Relaxed structures from a DFT study of C on O's site next to F on O's site in HfZrO4 (Pc)

They can include metastable forms and reference structures, such as a clean host or a free molecule. Learned potentials proposed many of the starting structures, and made any amorphous part.

A periodic cell (CFHf24O94Zr24, charge +1), relaxed in HSE06:
144
Lattice="-5.2703 -10.0914 5.0721 -5.2277 5.0457 -10.1443 5.2845 -5.0457 -10.1443" pbc="T T T"
Zr -0.097 -1.203 -17.757
O -1.387 -4.902 -16.491
O -1.362 0.189 -16.473
O -0.697 -2.225 -16.005
Hf -2.392 -6.213 -15.208
Hf 0.311 -3.819 -15.199
Hf -2.377 -1.169 -15.218
O -3.779 -0.195 -13.958
O -1.177 0.213 -13.956
O -3.767 -5.207 -13.943
O -1.121 -4.835 -13.931
C 1.229 -2.637 -13.483
O -4.523 -7.894 -13.438
O -1.895 -7.219 -13.415
O -4.479 -2.846 -13.4
O -1.766 -2.214 -13.434
Zr -2.764 -8.907 -12.684
Zr -0.152 -6.271 -12.676
Zr -5.363 -6.226 -12.654
Zr 2.511 -4.181 -12.724
Zr -2.727 -3.859 -12.675
Zr -0.102 -1.128 -12.676
Zr -2.741 1.184 -12.683
O -4.035 -10.26 -11.408
O -1.413 -9.89 -11.39
O -4.009 -5.213 -11.402
O 1.23 -5.212 -11.396
O -1.394 -4.881 -11.388
O 3.9 -4.906 -11.351
O -3.991 -0.19 -11.421
O -1.37 0.223 -11.376
O -3.353 -7.874 -10.909
O -0.705 -7.251 -10.854
O -5.96 -7.205 -10.868
O -3.297 -2.852 -10.867
O -5.952 -2.188 -10.87
O -0.638 -2.199 -10.857
O -3.334 2.205 -10.905
F 2.009 -2.916 -10.679
Hf -2.545 -11.254 -10.183
Hf -5.045 1.154 -10.159
Hf -5.071 -8.88 -10.134
Hf 0.176 -8.944 -10.115
Hf 2.836 -6.264 -10.107
Hf -2.45 -6.236 -10.141
Hf -5.055 -3.859 -10.139
Hf 0.117 -3.915 -10.103
Hf -2.403 -1.178 -10.143
O -3.789 -10.109 -8.896
O -1.17 -10.075 -8.853
O -3.807 -5.219 -8.875
O 1.439 -5.236 -8.883
O -1.19 -4.885 -8.869
O 4.077 -4.87 -8.86
O -6.448 -4.848 -8.882
O -3.798 -0.199 -8.899
O -6.421 0.173 -8.881
O -1.151 0.157 -8.876
O -2.525 -12.379 -8.405
O -1.888 -7.253 -8.361
O 0.721 -2.88 -8.352
O -4.529 2.182 -8.407
O -4.54 -7.86 -8.326
O 0.704 -7.945 -8.313
O -7.179 -7.205 -8.34
O 3.349 -7.228 -8.344
O -4.547 -2.869 -8.33
O -7.197 -2.179 -8.334
O -1.9 -2.192 -8.339
Zr -2.761 -8.882 -7.583
Zr 2.525 -8.909 -7.59
Zr -5.413 -6.205 -7.603
Zr -0.124 -6.243 -7.592
Zr -8.047 -3.858 -7.6
Zr -2.782 -3.866 -7.6
Zr 2.498 -3.86 -7.605
Zr -5.401 -1.182 -7.588
Zr -0.118 -1.192 -7.603
Zr -2.759 1.163 -7.649
Zr -0.051 -11.223 -7.528
O -3.962 -10.306 -6.299
O 1.245 -10.253 -6.309
O -1.344 -9.857 -6.316
O -9.29 -5.217 -6.328
O -4.032 -5.236 -6.325
O 1.249 -5.235 -6.343
O -1.396 -4.867 -6.341
O -6.68 -4.844 -6.329
O -4.008 -0.182 -6.346
O -1.39 0.172 -6.345
O -3.35 2.214 -5.966
O -0.792 -12.297 -5.86
O -3.33 -7.904 -5.777
O 1.93 -7.888 -5.793
O -5.959 -7.219 -5.789
O -0.7 -7.212 -5.782
O -3.346 -2.882 -5.793
O -8.644 -2.805 -5.831
O 1.921 -2.849 -5.81
O -5.966 -2.206 -5.784
O -0.704 -2.215 -5.808
Hf 0.171 -13.96 -5.07
Hf -5.067 -8.898 -5.055
Hf -7.703 -6.228 -5.072
Hf -2.446 -6.205 -5.06
Hf -5.084 -3.89 -5.056
Hf 0.199 -3.894 -5.083
Hf -2.426 -1.226 -5.119
Hf -2.376 -11.151 -5.021
Hf 0.22 -8.863 -5.048
O -3.799 -10.247 -3.78
O -1.173 -9.906 -3.806
O -9.081 -5.212 -3.811
O -3.825 -5.241 -3.789
O -6.462 -4.87 -3.794
O -1.193 -4.861 -3.81
O -3.86 -0.338 -3.836
O -1.203 0.14 -3.823
O -1.908 -12.26 -3.277
O -7.168 -7.234 -3.297
O -1.908 -7.228 -3.267
O 0.71 -2.882 -3.287
O -1.931 -2.175 -3.251
O -4.562 -7.909 -3.239
O -4.574 -2.915 -3.238
Zr -2.786 -8.879 -2.497
Zr -5.436 -6.23 -2.505
Zr -0.151 -6.214 -2.533
Zr -2.796 -3.864 -2.52
Zr -0.125 -1.227 -2.518
O -4.041 -10.275 -1.251
O -1.413 -9.892 -1.262
O -1.414 -4.87 -1.267
O -4.056 -5.239 -1.233
O -3.375 -7.893 -0.703
O -6.04 -7.235 -0.694
O -3.376 -2.866 -0.707
O -0.734 -2.226 -0.738
Hf -2.468 -11.249 0.003
Hf -5.112 -8.909 -0.016
Hf -2.453 -6.214 0.009
O -3.852 -10.249 1.273
O -3.807 -5.22 1.294
O -4.702 -7.903 1.811

A periodic cell (CFHf24O94Zr24, charge -1), relaxed in HSE06:
144
Lattice="-5.2703 -10.0914 5.0721 -5.2277 5.0457 -10.1443 5.2845 -5.0457 -10.1443" pbc="T T T"
Zr -0.108 -1.173 -17.748
O -1.367 -4.847 -16.465
O -1.367 0.161 -16.475
O -0.676 -2.191 -15.928
Hf -2.414 -6.234 -15.214
Hf 0.207 -3.879 -15.211
Hf -2.41 -1.19 -15.219
O -3.8 -5.236 -13.954
O -1.169 -4.862 -13.937
O -3.827 -0.246 -13.935
O -1.197 0.184 -13.939
O -4.524 -7.929 -13.401
O -1.891 -7.218 -13.39
O -4.54 -2.894 -13.409
O 0.733 -2.873 -13.404
O -1.898 -2.184 -13.405
Zr -2.752 -8.909 -12.671
Zr -5.379 -6.228 -12.702
Zr -0.129 -6.22 -12.666
Zr -2.768 -3.869 -12.66
Zr 2.505 -3.866 -12.675
Zr -0.131 -1.194 -12.676
Zr -2.835 1.032 -12.623
O -4.011 -10.273 -11.403
O -1.387 -9.903 -11.39
O -4.011 -5.264 -11.392
O 1.259 -5.232 -11.393
O -1.374 -4.858 -11.395
O 3.893 -4.864 -11.409
O -4.031 -0.211 -11.393
O -1.407 0.141 -11.391
O -3.318 -7.907 -10.856
O -5.998 -7.275 -10.932
O -0.688 -7.227 -10.854
O -3.29 -2.855 -10.888
O 1.943 -2.855 -10.875
O -5.962 -2.201 -10.855
O -0.668 -2.19 -10.85
O -3.327 2.166 -10.874
Hf -2.435 -11.261 -10.137
Hf -5.066 -8.899 -10.147
Hf 0.2 -8.911 -10.135
Hf -2.425 -6.215 -10.136
Hf 2.841 -6.21 -10.128
Hf -5.097 -3.924 -10.089
Hf 0.218 -3.872 -10.129
Hf -2.432 -1.215 -10.113
Hf -5.067 1.182 -10.126
O -3.825 -10.274 -8.878
O -1.183 -9.913 -8.882
O -3.726 -5.185 -8.853
O 1.475 -5.21 -8.858
C -6.483 -4.934 -8.853
O -1.144 -4.864 -8.867
O 4.096 -4.864 -8.877
O -3.799 -0.166 -8.877
O -6.435 0.198 -8.867
O -1.171 0.189 -8.871
O -4.566 -7.895 -8.376
F -7.198 -7.38 -8.37
O -1.913 -12.264 -8.332
O 0.722 -7.91 -8.33
O -1.906 -7.218 -8.328
O 3.35 -7.22 -8.324
O 0.73 -2.86 -8.325
O -4.482 -2.815 -8.335
O -1.877 -2.166 -8.327
O -7.175 -2.122 -8.284
O -4.535 2.182 -8.334
Zr -7.965 -3.95 -7.656
Zr -0.129 -11.289 -7.618
Zr -2.792 -8.893 -7.617
Zr 2.494 -8.916 -7.605
Zr -0.124 -6.222 -7.595
Zr -5.341 -6.135 -7.584
Zr -2.744 -3.837 -7.584
Zr 2.504 -3.832 -7.567
Zr -5.402 -1.187 -7.597
Zr -0.126 -1.17 -7.607
Zr -2.767 1.183 -7.599
O -1.404 -9.902 -6.361
O -4.04 -10.259 -6.346
O 1.232 -10.281 -6.341
O -9.25 -5.259 -6.345
O -3.992 -5.183 -6.31
O 1.238 -5.238 -6.315
O -1.376 -4.849 -6.323
O -4.016 -0.178 -6.327
O -1.389 0.185 -6.332
O -6.626 -4.844 -6.228
O -0.698 -12.282 -5.809
O -3.352 -7.879 -5.811
O 1.92 -7.908 -5.796
O -6.015 -7.268 -5.832
O -0.711 -7.232 -5.791
O 1.917 -2.874 -5.762
O -3.327 -2.842 -5.771
O -5.938 -2.164 -5.762
O -0.7 -2.178 -5.785
O -3.339 2.19 -5.787
O -8.579 -2.864 -5.739
Hf 0.22 -13.961 -5.083
Hf -2.437 -11.26 -5.095
Hf -5.09 -8.905 -5.085
Hf 0.183 -8.923 -5.088
Hf -7.692 -6.232 -5.057
Hf -2.437 -6.201 -5.075
Hf 0.198 -3.858 -5.059
Hf -2.443 -1.163 -5.065
Hf -5.074 -3.857 -5.037
O -1.199 -9.915 -3.857
O -3.824 -10.271 -3.828
O -9.072 -5.232 -3.802
O -3.817 -5.224 -3.793
O -6.441 -4.871 -3.759
O -1.201 -4.868 -3.791
O -3.834 -0.188 -3.797
O -1.231 0.201 -3.803
O -1.927 -12.262 -3.295
O -4.562 -7.901 -3.297
O -7.179 -7.225 -3.255
O -1.932 -7.221 -3.282
O -1.915 -2.177 -3.261
O -4.549 -2.869 -3.23
O 0.715 -2.916 -3.222
Zr -2.797 -8.901 -2.573
Zr -0.19 -6.272 -2.519
Zr -5.405 -6.225 -2.51
Zr -2.776 -3.865 -2.513
Zr -0.157 -1.183 -2.544
O -1.403 -9.899 -1.371
O -4.028 -10.241 -1.291
O -4.044 -5.22 -1.251
O -1.42 -4.875 -1.243
O -3.368 -7.888 -0.759
O -5.99 -7.233 -0.718
O -3.339 -2.852 -0.703
O -0.719 -2.189 -0.709
Hf -2.431 -11.146 -0.066
Hf -5.091 -8.917 0.007
Hf -2.453 -6.248 0.031
O -3.943 -10.356 1.232
O -3.841 -5.217 1.266
O -4.548 -7.919 1.773

A periodic cell (CFHf24O94Zr24, charge -2, net moment 1 μB), relaxed in HSE06:
144
Lattice="-5.2703 -10.0914 5.0721 -5.2277 5.0457 -10.1443 5.2845 -5.0457 -10.1443" pbc="T T T"
Zr -0.112 -1.183 -17.749
O -1.369 -4.851 -16.465
O -1.374 0.162 -16.489
O -0.683 -2.2 -15.939
Hf -2.417 -6.232 -15.21
Hf 0.2 -3.875 -15.203
Hf -2.412 -1.175 -15.21
O -3.856 -0.262 -13.956
O -1.175 0.136 -13.97
O -3.803 -5.241 -13.946
O -1.172 -4.868 -13.938
O -4.528 -7.933 -13.399
O -1.896 -7.223 -13.388
O -4.534 -2.891 -13.39
O 0.734 -2.871 -13.406
O -1.899 -2.195 -13.403
Zr -2.758 -8.91 -12.665
Zr -5.386 -6.231 -12.697
Zr -0.132 -6.222 -12.668
Zr 2.5 -3.863 -12.677
Zr -0.139 -1.179 -12.679
Zr -2.78 -3.861 -12.644
Zr -2.923 1.04 -12.568
O -4.016 -10.279 -11.4
O -1.388 -9.904 -11.388
O -4.02 -5.283 -11.387
O 1.262 -5.238 -11.4
O -1.369 -4.879 -11.401
O 3.892 -4.854 -11.409
O -1.362 0.141 -11.381
O -3.974 -0.365 -11.282
O -3.317 -7.915 -10.852
O -5.998 -7.282 -10.931
O -0.687 -7.235 -10.853
O 1.949 -2.861 -10.874
O -0.667 -2.211 -10.864
O -3.256 -2.922 -10.836
O -5.972 -2.219 -10.841
O -3.343 2.161 -10.838
Hf -2.436 -11.26 -10.134
Hf -5.078 -8.91 -10.141
Hf 0.203 -8.915 -10.135
Hf -2.429 -6.218 -10.137
Hf 2.851 -6.217 -10.14
Hf -5.097 -3.925 -10.09
Hf 0.217 -3.881 -10.138
Hf -2.412 -1.218 -10.115
Hf -5.053 1.154 -10.143
O -3.813 -10.271 -8.876
O -1.178 -9.913 -8.881
O 1.474 -5.219 -8.87
O -1.145 -4.868 -8.873
O 4.098 -4.873 -8.886
O -6.435 0.192 -8.868
O -1.168 0.186 -8.863
O -3.729 -5.202 -8.846
C -6.483 -4.937 -8.847
O -3.793 -0.171 -8.836
O -4.566 -7.906 -8.37
F -7.193 -7.396 -8.392
O -1.912 -12.26 -8.328
O 0.721 -7.913 -8.328
O -1.904 -7.222 -8.33
O 3.346 -7.223 -8.334
O 0.726 -2.862 -8.343
O -4.492 -2.826 -8.319
O -1.878 -2.171 -8.309
O -7.177 -2.121 -8.275
O -4.542 2.179 -8.33
Zr -7.964 -3.946 -7.656
Zr -0.125 -11.281 -7.613
Zr -2.787 -8.895 -7.614
Zr 2.496 -8.915 -7.602
Zr -0.124 -6.223 -7.599
Zr -5.352 -6.149 -7.584
Zr -2.751 -3.841 -7.587
Zr 2.5 -3.838 -7.584
Zr -5.397 -1.183 -7.595
Zr -0.126 -1.175 -7.603
Zr -2.773 1.184 -7.592
O -1.398 -9.897 -6.357
O -4.021 -10.271 -6.346
O 1.233 -10.278 -6.332
O -9.249 -5.266 -6.344
O -3.998 -5.189 -6.308
O 1.239 -5.237 -6.331
O -1.38 -4.856 -6.332
O -4.022 -0.177 -6.31
O -1.393 0.191 -6.33
O -6.63 -4.842 -6.224
O -0.694 -12.279 -5.807
O -3.354 -7.88 -5.81
O 1.922 -7.906 -5.795
O -6.018 -7.263 -5.816
O -0.71 -7.231 -5.792
O 1.909 -2.865 -5.809
O -3.333 -2.846 -5.766
O -5.94 -2.164 -5.754
O -0.718 -2.176 -5.8
O -3.341 2.191 -5.779
O -8.581 -2.865 -5.735
Hf 0.219 -13.964 -5.085
Hf -2.435 -11.258 -5.098
Hf -5.093 -8.919 -5.095
Hf 0.192 -8.908 -5.066
Hf -2.436 -6.201 -5.07
Hf 0.199 -3.847 -5.074
Hf -2.451 -1.161 -5.067
Hf -7.691 -6.228 -5.049
Hf -5.077 -3.861 -5.04
O -1.2 -9.913 -3.852
O -3.819 -10.267 -3.829
O -9.074 -5.231 -3.799
O -3.825 -5.227 -3.792
O -6.446 -4.873 -3.758
O -1.225 -4.828 -3.801
O -3.841 -0.187 -3.794
O -1.236 0.209 -3.808
O -1.925 -12.267 -3.306
O -4.565 -7.903 -3.293
O -1.924 -7.208 -3.282
O 0.699 -2.821 -3.33
O -1.945 -2.156 -3.256
O -7.183 -7.223 -3.247
O -4.557 -2.878 -3.227
Zr -2.79 -8.89 -2.574
Zr -0.162 -1.176 -2.556
Zr -5.404 -6.229 -2.511
Zr -0.17 -6.206 -2.508
Zr -2.777 -3.86 -2.519
O -1.414 -9.911 -1.366
O -4.033 -10.239 -1.291
O -4.042 -5.222 -1.251
O -1.416 -4.883 -1.242
O -3.374 -7.886 -0.761
O -5.991 -7.228 -0.715
O -3.342 -2.857 -0.702
O -0.726 -2.205 -0.734
Hf -2.44 -11.156 -0.051
Hf -5.091 -8.914 0.004
Hf -2.445 -6.257 0.034
O -3.937 -10.315 1.229
O -3.838 -5.216 1.27
O -4.55 -7.906 1.774

A periodic cell (CFHf24O94Zr24, charge +1), relaxed in DD-r2SCAN (20.5% exact exchange):
144
Lattice="-5.2573 -10.0683 5.0593 -5.2122 5.0342 -10.1186 5.2723 -5.0342 -10.1186" pbc="T T T"
Zr -0.089 -1.202 -17.711
O -1.368 -4.886 -16.446
O -1.344 0.189 -16.431
O -0.687 -2.219 -15.952
Hf -2.38 -6.198 -15.17
Hf 0.314 -3.819 -15.165
Hf -2.367 -1.167 -15.18
O -3.759 -5.205 -13.912
O -1.116 -4.815 -13.898
O -3.772 -0.205 -13.925
O -1.176 0.219 -13.925
O -4.514 -7.888 -13.393
O -1.892 -7.192 -13.37
O -4.473 -2.854 -13.356
C 1.221 -2.641 -13.436
O -1.768 -2.197 -13.388
Zr -2.75 -8.889 -12.651
Zr 2.517 -4.169 -12.688
Zr -2.729 1.179 -12.651
Zr -0.143 -6.256 -12.643
Zr -5.342 -6.211 -12.623
Zr -2.713 -3.853 -12.644
Zr -0.096 -1.119 -12.644
O -4.012 -10.241 -11.379
O -1.397 -9.867 -11.36
O -3.985 -5.206 -11.373
O 1.242 -5.207 -11.364
O -1.376 -4.868 -11.36
O -3.967 -0.196 -11.391
O 3.906 -4.895 -11.321
O -1.354 0.225 -11.347
O -3.335 -7.86 -10.868
O -3.317 2.194 -10.864
O -5.936 -7.186 -10.828
O -0.694 -7.232 -10.814
O -3.279 -2.852 -10.826
O -5.927 -2.181 -10.829
O -0.627 -2.189 -10.815
F 2.013 -2.92 -10.64
Hf -2.53 -11.23 -10.155
Hf -5.053 -8.863 -10.11
Hf 0.18 -8.928 -10.09
Hf -2.438 -6.219 -10.116
Hf 2.833 -6.25 -10.082
Hf -5.037 -3.854 -10.113
Hf 0.125 -3.909 -10.079
Hf -2.393 -1.175 -10.117
Hf -5.028 1.147 -10.133
O -3.782 -10.094 -8.876
O -3.799 -5.216 -8.856
O 1.433 -5.233 -8.863
O -6.433 -4.831 -8.863
O -3.791 -0.209 -8.879
O -6.408 0.179 -8.861
O -1.151 0.163 -8.857
O -1.172 -10.041 -8.831
O -1.189 -4.866 -8.85
O 4.064 -4.854 -8.84
O -2.505 -12.338 -8.369
O -4.52 2.162 -8.375
O -4.531 -7.856 -8.292
O 0.699 -7.94 -8.281
O -7.163 -7.179 -8.308
O -1.886 -7.226 -8.33
O 3.335 -7.203 -8.312
O -4.537 -2.876 -8.298
O 0.719 -2.884 -8.323
O -7.179 -2.164 -8.302
O -1.898 -2.177 -8.306
Zr -2.748 -8.866 -7.565
Zr 2.521 -8.893 -7.572
Zr -5.393 -6.191 -7.584
Zr -0.118 -6.23 -7.574
Zr -8.019 -3.852 -7.583
Zr -2.768 -3.861 -7.581
Zr 2.498 -3.855 -7.586
Zr -5.381 -1.181 -7.571
Zr -0.113 -1.189 -7.585
Zr -2.746 1.157 -7.631
Zr -0.055 -11.203 -7.513
O -3.941 -10.287 -6.283
O 1.249 -10.239 -6.296
O -1.332 -9.837 -6.299
O -9.251 -5.212 -6.311
O -4.008 -5.23 -6.308
O 1.258 -5.23 -6.326
O -1.379 -4.855 -6.325
O -6.648 -4.83 -6.313
O -3.984 -0.189 -6.33
O -1.375 0.174 -6.329
O -3.333 2.206 -5.942
O -0.786 -12.272 -5.833
O 1.931 -7.878 -5.765
O -5.935 -7.199 -5.761
O -0.691 -7.196 -5.756
O -3.327 -2.883 -5.764
O -8.613 -2.805 -5.803
O 1.924 -2.849 -5.782
O -5.942 -2.198 -5.756
O -0.694 -2.208 -5.781
O -3.313 -7.892 -5.749
Hf 0.176 -13.934 -5.057
Hf -7.679 -6.212 -5.059
Hf 0.202 -3.889 -5.071
Hf -2.415 -1.222 -5.105
Hf -2.369 -11.129 -5.009
Hf -5.05 -8.88 -5.041
Hf 0.221 -8.85 -5.037
Hf -2.436 -6.191 -5.048
Hf -5.067 -3.885 -5.044
O -3.793 -10.233 -3.774
O -1.175 -9.878 -3.799
O -9.06 -5.21 -3.803
O -3.819 -5.238 -3.783
O -6.449 -4.851 -3.787
O -1.195 -4.844 -3.803
O -3.85 -0.34 -3.828
O -1.198 0.141 -3.819
O -1.906 -12.224 -3.259
O -7.153 -7.208 -3.279
O 0.704 -2.89 -3.268
O -4.554 -7.904 -3.219
O -1.908 -7.201 -3.248
O -4.565 -2.919 -3.22
O -1.929 -2.161 -3.231
Zr -2.773 -8.863 -2.492
Zr -5.416 -6.215 -2.5
Zr -0.146 -6.201 -2.527
Zr -2.783 -3.859 -2.514
Zr -0.118 -1.225 -2.512
O -1.397 -9.867 -1.258
O -1.399 -4.858 -1.263
O -4.018 -10.257 -1.247
O -4.034 -5.232 -1.231
O -3.358 -7.882 -0.688
O -6.016 -7.216 -0.677
O -3.36 -2.866 -0.692
O -0.725 -2.22 -0.722
Hf -2.459 -11.223 0.003
Hf -5.095 -8.893 -0.016
Hf -2.444 -6.2 0.008
O -3.845 -10.236 1.267
O -3.804 -5.219 1.286
O -4.691 -7.901 1.818

A periodic cell (CFHf24O94Zr24, charge -1), relaxed in DD-r2SCAN (20.5% exact exchange):
144
Lattice="-5.2573 -10.0683 5.0593 -5.2122 5.0342 -10.1186 5.2723 -5.0342 -10.1186" pbc="T T T"
Zr -0.106 -1.171 -17.704
O -1.354 -4.833 -16.425
O -1.355 0.162 -16.433
O -0.67 -2.184 -15.874
Hf -2.407 -6.217 -15.177
Hf 0.207 -3.874 -15.173
Hf -2.404 -1.186 -15.182
O -3.797 -5.231 -13.924
O -1.173 -4.845 -13.906
O -3.822 -0.251 -13.903
O -1.201 0.191 -13.908
O -4.519 -7.923 -13.358
O -4.535 -2.898 -13.367
O 0.723 -2.88 -13.361
O -1.9 -2.169 -13.361
O -1.894 -7.192 -13.348
Zr -5.364 -6.213 -12.673
Zr -2.744 -8.891 -12.641
Zr -0.127 -6.205 -12.636
Zr -2.76 -3.863 -12.63
Zr 2.499 -3.86 -12.644
Zr -0.128 -1.191 -12.646
Zr -2.822 1.03 -12.595
O -3.992 -10.255 -11.375
O -1.374 -9.878 -11.361
O -3.992 -5.258 -11.366
O 1.263 -5.224 -11.365
O -1.362 -4.844 -11.367
O 3.89 -4.85 -11.38
O -4.011 -0.216 -11.365
O -1.394 0.144 -11.364
O -5.98 -7.259 -10.898
O -3.306 -7.894 -10.816
O -0.682 -7.208 -10.815
O -3.278 -2.854 -10.849
O 1.941 -2.853 -10.836
O -5.943 -2.192 -10.816
O -0.663 -2.182 -10.81
O -3.315 2.158 -10.837
Hf -2.43 -11.234 -10.113
Hf -5.054 -8.883 -10.124
Hf 0.198 -8.894 -10.111
Hf -2.419 -6.199 -10.112
Hf 2.832 -6.195 -10.103
Hf -5.083 -3.918 -10.068
Hf 0.217 -3.866 -10.104
Hf -2.426 -1.21 -10.089
Hf -5.053 1.176 -10.103
O -3.824 -10.26 -8.86
O -1.189 -9.883 -8.863
O 4.076 -4.845 -8.857
O -3.797 -0.173 -8.859
O -6.426 0.204 -8.85
O -1.177 0.195 -8.853
O -3.721 -5.18 -8.835
O 1.463 -5.206 -8.839
C -6.469 -4.918 -8.834
O -1.148 -4.846 -8.848
O -1.917 -12.226 -8.301
O -4.563 -7.889 -8.349
O 0.711 -7.904 -8.299
F -7.183 -7.351 -8.343
O -1.909 -7.191 -8.298
O 3.333 -7.193 -8.293
O 0.72 -2.866 -8.294
O -4.476 -2.818 -8.306
O -1.881 -2.15 -8.297
O -7.166 -2.107 -8.254
O -4.531 2.165 -8.304
Zr -0.129 -11.262 -7.601
Zr -2.784 -8.875 -7.601
Zr 2.487 -8.898 -7.587
Zr -0.123 -6.207 -7.578
Zr -5.33 -6.123 -7.568
Zr -7.946 -3.938 -7.635
Zr -2.736 -3.831 -7.567
Zr -5.386 -1.183 -7.581
Zr -0.125 -1.167 -7.59
Zr -2.759 1.177 -7.581
Zr 2.499 -3.827 -7.549
O 1.236 -10.262 -6.326
O -4.021 -10.24 -6.331
O -1.393 -9.876 -6.346
O -9.22 -5.251 -6.328
O -3.976 -5.176 -6.295
O 1.241 -5.23 -6.3
O -1.365 -4.836 -6.307
O -3.998 -0.183 -6.312
O -1.378 0.187 -6.317
O -6.605 -4.832 -6.212
O -0.694 -12.25 -5.782
O -3.342 -7.866 -5.786
O 1.917 -7.895 -5.77
O -5.999 -7.251 -5.808
O -0.706 -7.212 -5.764
O -0.695 -2.17 -5.759
O -3.328 2.179 -5.761
O -8.555 -2.862 -5.712
O 1.915 -2.873 -5.733
O -3.316 -2.841 -5.743
O -5.92 -2.157 -5.737
Hf 0.216 -13.933 -5.07
Hf -2.433 -11.232 -5.085
Hf -5.078 -8.888 -5.074
Hf 0.18 -8.906 -5.077
Hf -2.433 -6.186 -5.064
Hf -2.437 -1.16 -5.053
Hf -7.674 -6.216 -5.044
Hf -5.062 -3.851 -5.026
Hf 0.197 -3.852 -5.047
O -1.206 -9.884 -3.851
O -3.823 -10.256 -3.823
O -9.058 -5.228 -3.796
O -3.816 -5.22 -3.787
O -6.432 -4.854 -3.753
O -1.206 -4.85 -3.786
O -3.832 -0.196 -3.791
O -1.235 0.206 -3.797
O -1.932 -12.223 -3.28
O -4.559 -7.895 -3.281
O -1.936 -7.194 -3.265
O -7.169 -7.199 -3.237
O -4.546 -2.874 -3.212
O 0.706 -2.919 -3.205
O -1.919 -2.163 -3.244
Zr -2.789 -8.884 -2.569
Zr -0.189 -6.256 -2.514
Zr -5.39 -6.212 -2.505
Zr -2.769 -3.859 -2.509
Zr -0.157 -1.18 -2.537
O -1.392 -9.873 -1.367
O -4.011 -10.222 -1.29
O -4.026 -5.213 -1.248
O -1.409 -4.86 -1.242
O -3.359 -7.873 -0.747
O -5.973 -7.214 -0.704
O -3.329 -2.85 -0.689
O -0.716 -2.181 -0.695
Hf -2.427 -11.123 -0.066
Hf -5.079 -8.9 0.006
Hf -2.45 -6.23 0.028
O -3.939 -10.341 1.225
O -3.842 -5.213 1.259
O -4.547 -7.913 1.779
